Relaxed surfaces of MnB2 (P63/mmc)

Miller indices refer to the conventional cell with roughly a = 2.8 Å, c = 6.9 Å. A slab's termination, or an adsorbate's site, needn't be the most stable one. Unless it was free, the lattice is the bulk crystal's, which may come from another functional.

A (10-10) slab (16 B and 8 Mn atoms), relaxed in RPBE:
24
Lattice="2.7921 0 0 0 6.9817 0 0 0 22.3433" pbc="T T F"
Mn 1.396 1.745 7.31
B 1.396 3.875 7.32
B 1.396 6.598 7.32
B 0 0.355 7.857
B 0 3.136 7.857
Mn 0 5.236 8
Mn 0 1.745 9.563
B 0 3.828 9.551
B 0 6.645 9.551
Mn 1.396 5.236 10.337
B 1.396 0.366 10.369
B 1.396 3.125 10.369
Mn 1.396 1.745 12.006
B 1.396 3.856 11.974
B 1.396 6.616 11.974
B 0 0.337 12.792
B 0 3.154 12.792
Mn 0 5.236 12.781
Mn 0 1.745 14.344
B 0 3.846 14.487
B 0 6.626 14.487
B 1.396 0.384 15.023
B 1.396 3.107 15.023
Mn 1.396 5.236 15.033

A (10-10) slab with H added as an adsorbate (48 B, 1 H and 24 Mn atoms), relaxed in RPBE with the first 36 atoms held:
73
Lattice="2.7921 6.9817 0 -8.3763 0 0 0 0 22.3433" pbc="T T F"
Mn -6.98 1.745 6.06
Mn -4.188 1.745 6.06
Mn -1.396 1.745 6.06
B -4.188 3.875 6.07
B -1.396 3.875 6.07
B 1.396 3.875 6.07
B -4.188 6.598 6.07
B -1.396 6.598 6.07
B 1.396 6.598 6.07
B -5.584 0.355 6.607
B -2.792 0.355 6.607
B 0 0.355 6.607
B -5.584 3.136 6.607
B -2.792 3.136 6.607
B 0 3.136 6.607
Mn -5.584 5.236 6.75
Mn -2.792 5.236 6.75
Mn 0 5.236 6.75
Mn -5.584 1.745 8.313
Mn -2.792 1.745 8.313
Mn 0 1.745 8.313
B -5.584 3.828 8.301
B -2.792 3.828 8.301
B 0 3.828 8.301
B -5.584 6.645 8.301
B -2.792 6.645 8.301
B 0 6.645 8.301
B -6.98 0.366 9.119
B -4.188 0.366 9.119
B -1.396 0.366 9.119
B -6.98 3.125 9.119
B -4.188 3.125 9.119
B -1.396 3.125 9.119
Mn -4.188 5.236 9.087
Mn -1.396 5.236 9.087
Mn 1.396 5.236 9.087
B -4.185 3.858 10.72
B -1.399 3.859 10.721
B 1.396 3.857 10.722
B -4.191 6.618 10.728
B -1.395 6.618 10.727
B 1.397 6.62 10.728
Mn -6.98 1.744 10.755
Mn -4.187 1.745 10.754
Mn -1.398 1.745 10.755
B -5.585 0.34 11.549
B -5.581 3.14 11.525
B -0.004 3.141 11.525
B -2.792 3.155 11.544
Mn -5.589 5.234 11.54
Mn -2.794 5.239 11.53
Mn 0.006 5.234 11.539
B -2.792 0.341 11.55
B 0.001 0.343 11.554
Mn -5.598 1.754 13.106
Mn -2.791 1.757 13.1
Mn 0.013 1.756 13.11
B -5.606 3.842 13.16
B -2.791 3.848 13.247
B 0.021 3.844 13.159
B -2.797 6.619 13.239
B -5.591 6.635 13.26
B 0.011 6.64 13.26
B -6.979 0.392 13.771
B -4.194 0.396 13.752
B -1.392 0.409 13.812
B -4.207 3.122 13.767
B -1.376 3.125 13.771
Mn -4.203 5.234 13.783
Mn -1.381 5.238 13.783
Mn 1.396 5.228 13.809
B -6.981 3.202 13.98
H 1.394 3.918 15.091

A (10-10) slab with H added as an adsorbate (48 B, 1 H and 24 Mn atoms), relaxed in RPBE with the first 36 atoms held:
73
Lattice="2.7921 6.9817 0 -8.3763 0 0 0 0 22.3433" pbc="T T F"
Mn -6.98 1.745 6.06
Mn -4.188 1.745 6.06
Mn -1.396 1.745 6.06
B -4.188 3.875 6.07
B -1.396 3.875 6.07
B 1.396 3.875 6.07
B -4.188 6.598 6.07
B -1.396 6.598 6.07
B 1.396 6.598 6.07
B -5.584 0.355 6.607
B -2.792 0.355 6.607
B 0 0.355 6.607
B -5.584 3.136 6.607
B -2.792 3.136 6.607
B 0 3.136 6.607
Mn -5.584 5.236 6.75
Mn -2.792 5.236 6.75
Mn 0 5.236 6.75
Mn -5.584 1.745 8.313
Mn -2.792 1.745 8.313
Mn 0 1.745 8.313
B -5.584 3.828 8.301
B -2.792 3.828 8.301
B 0 3.828 8.301
B -5.584 6.645 8.301
B -2.792 6.645 8.301
B 0 6.645 8.301
B -6.98 0.366 9.119
B -4.188 0.366 9.119
B -1.396 0.366 9.119
B -6.98 3.125 9.119
B -4.188 3.125 9.119
B -1.396 3.125 9.119
Mn -4.188 5.236 9.087
Mn -1.396 5.236 9.087
Mn 1.396 5.236 9.087
B -4.19 3.856 10.726
B -1.4 3.861 10.722
B 1.403 3.859 10.723
B -4.186 6.617 10.726
B -1.403 6.614 10.723
B 1.4 6.612 10.722
Mn -6.978 1.744 10.755
Mn -4.191 1.747 10.755
Mn -1.396 1.745 10.75
B -2.792 0.342 11.521
B -0.001 0.329 11.546
B 0 3.149 11.521
B -2.791 3.162 11.546
Mn -5.581 5.235 11.527
Mn -2.795 5.237 11.527
Mn 0 5.236 11.53
B -5.583 0.335 11.555
B -5.585 3.156 11.555
Mn -5.584 1.746 13.1
Mn 0.001 1.74 13.081
Mn -2.793 1.75 13.081
B -0.003 3.823 13.186
B 0.003 6.649 13.186
B -5.604 3.854 13.259
B -2.769 3.855 13.254
B -5.607 6.617 13.254
B -2.772 6.619 13.259
B -6.984 0.372 13.76
B -4.174 0.395 13.794
B -1.405 0.403 13.798
B -6.994 3.095 13.794
B -4.184 3.119 13.76
B -1.387 3.088 13.797
Mn -4.188 5.236 13.792
Mn -1.331 5.238 13.833
Mn 1.331 5.235 13.833
H 0 5.237 14.974

A (10-10) slab with H added as an adsorbate (48 B, 1 H and 24 Mn atoms), relaxed in RPBE with the first 36 atoms held:
73
Lattice="2.7921 6.9817 0 -8.3763 0 0 0 0 22.3433" pbc="T T F"
Mn -6.98 1.745 6.06
Mn -4.188 1.745 6.06
Mn -1.396 1.745 6.06
B -4.188 3.875 6.07
B -1.396 3.875 6.07
B 1.396 3.875 6.07
B -4.188 6.598 6.07
B -1.396 6.598 6.07
B 1.396 6.598 6.07
B -5.584 0.355 6.607
B -2.792 0.355 6.607
B 0 0.355 6.607
B -5.584 3.136 6.607
B -2.792 3.136 6.607
B 0 3.136 6.607
Mn -5.584 5.236 6.75
Mn -2.792 5.236 6.75
Mn 0 5.236 6.75
Mn -5.584 1.745 8.313
Mn -2.792 1.745 8.313
Mn 0 1.745 8.313
B -5.584 3.828 8.301
B -2.792 3.828 8.301
B 0 3.828 8.301
B -5.584 6.645 8.301
B -2.792 6.645 8.301
B 0 6.645 8.301
B -6.98 0.366 9.119
B -4.188 0.366 9.119
B -1.396 0.366 9.119
B -6.98 3.125 9.119
B -4.188 3.125 9.119
B -1.396 3.125 9.119
Mn -4.188 5.236 9.087
Mn -1.396 5.236 9.087
Mn 1.396 5.236 9.087
B -4.183 3.855 10.724
B -1.4 3.854 10.724
B 1.396 3.859 10.727
B -4.184 6.618 10.724
B -1.401 6.617 10.724
B 1.396 6.614 10.727
Mn -6.979 1.747 10.756
Mn -4.188 1.745 10.755
Mn -1.398 1.744 10.756
B -5.584 0.339 11.548
B -2.795 0.338 11.54
B 0.002 0.339 11.541
B -5.582 3.153 11.54
B -2.792 3.152 11.548
B -0.002 3.151 11.541
Mn -5.573 5.237 11.524
Mn -2.792 5.236 11.537
Mn -0.011 5.236 11.524
Mn -5.59 1.747 13.097
Mn -2.786 1.744 13.097
Mn 0 1.745 13.099
B -5.588 3.846 13.226
B -2.789 3.849 13.244
B 0.001 3.848 13.226
B -5.585 6.625 13.226
B -2.795 6.623 13.244
B 0.004 6.626 13.226
B -6.984 0.39 13.774
B -4.186 0.386 13.766
B -1.394 0.355 13.809
B -6.983 3.136 13.809
B -4.19 3.105 13.766
B -1.392 3.101 13.774
Mn -4.195 5.234 13.793
Mn -1.389 5.239 13.793
Mn 1.396 5.236 13.776
H 1.396 5.236 15.349

A (10-10) slab with N added as an adsorbate (48 B, 24 Mn and 1 N atoms), relaxed in RPBE with the first 36 atoms held:
73
Lattice="2.7921 6.9817 0 -8.3763 0 0 0 0 22.3433" pbc="T T F"
Mn -6.98 1.745 6.06
Mn -4.188 1.745 6.06
Mn -1.396 1.745 6.06
B -4.188 3.875 6.07
B -1.396 3.875 6.07
B 1.396 3.875 6.07
B -4.188 6.598 6.07
B -1.396 6.598 6.07
B 1.396 6.598 6.07
B -5.584 0.355 6.607
B -2.792 0.355 6.607
B 0 0.355 6.607
B -5.584 3.136 6.607
B -2.792 3.136 6.607
B 0 3.136 6.607
Mn -5.584 5.236 6.75
Mn -2.792 5.236 6.75
Mn 0 5.236 6.75
Mn -5.584 1.745 8.313
Mn -2.792 1.745 8.313
Mn 0 1.745 8.313
B -5.584 3.828 8.301
B -2.792 3.828 8.301
B 0 3.828 8.301
B -5.584 6.645 8.301
B -2.792 6.645 8.301
B 0 6.645 8.301
B -6.98 0.366 9.119
B -4.188 0.366 9.119
B -1.396 0.366 9.119
B -6.98 3.125 9.119
B -4.188 3.125 9.119
B -1.396 3.125 9.119
Mn -4.188 5.236 9.087
Mn -1.396 5.236 9.087
Mn 1.396 5.236 9.087
Mn -4.184 1.744 10.742
Mn -1.4 1.746 10.742
B -4.194 3.856 10.723
B -1.392 3.858 10.723
B 1.398 3.853 10.729
B -4.19 6.619 10.729
B -1.4 6.614 10.723
B 1.402 6.617 10.723
Mn -6.98 1.745 10.758
B -2.791 0.341 11.528
B -2.793 3.15 11.528
Mn -2.803 5.24 11.535
Mn 0.011 5.233 11.535
B -5.583 0.336 11.551
B -0.003 0.337 11.554
B -5.582 3.154 11.554
B -0.002 3.154 11.551
Mn -5.584 5.236 11.55
Mn -5.598 1.746 13.08
Mn -2.792 1.745 13.087
Mn 0.014 1.745 13.08
B -5.63 3.846 13.234
B -2.793 3.844 13.222
B 0.044 3.849 13.236
B -5.538 6.626 13.234
B -2.836 6.623 13.236
B 0.001 6.628 13.222
B -4.201 0.368 13.733
B -1.382 0.376 13.732
B -4.202 3.115 13.732
B -1.383 3.123 13.734
Mn -4.194 5.221 13.827
Mn -1.396 5.236 13.762
Mn 1.403 5.251 13.827
B -6.981 0.4 14.086
B -6.98 3.091 14.086
N -6.98 1.746 14.61
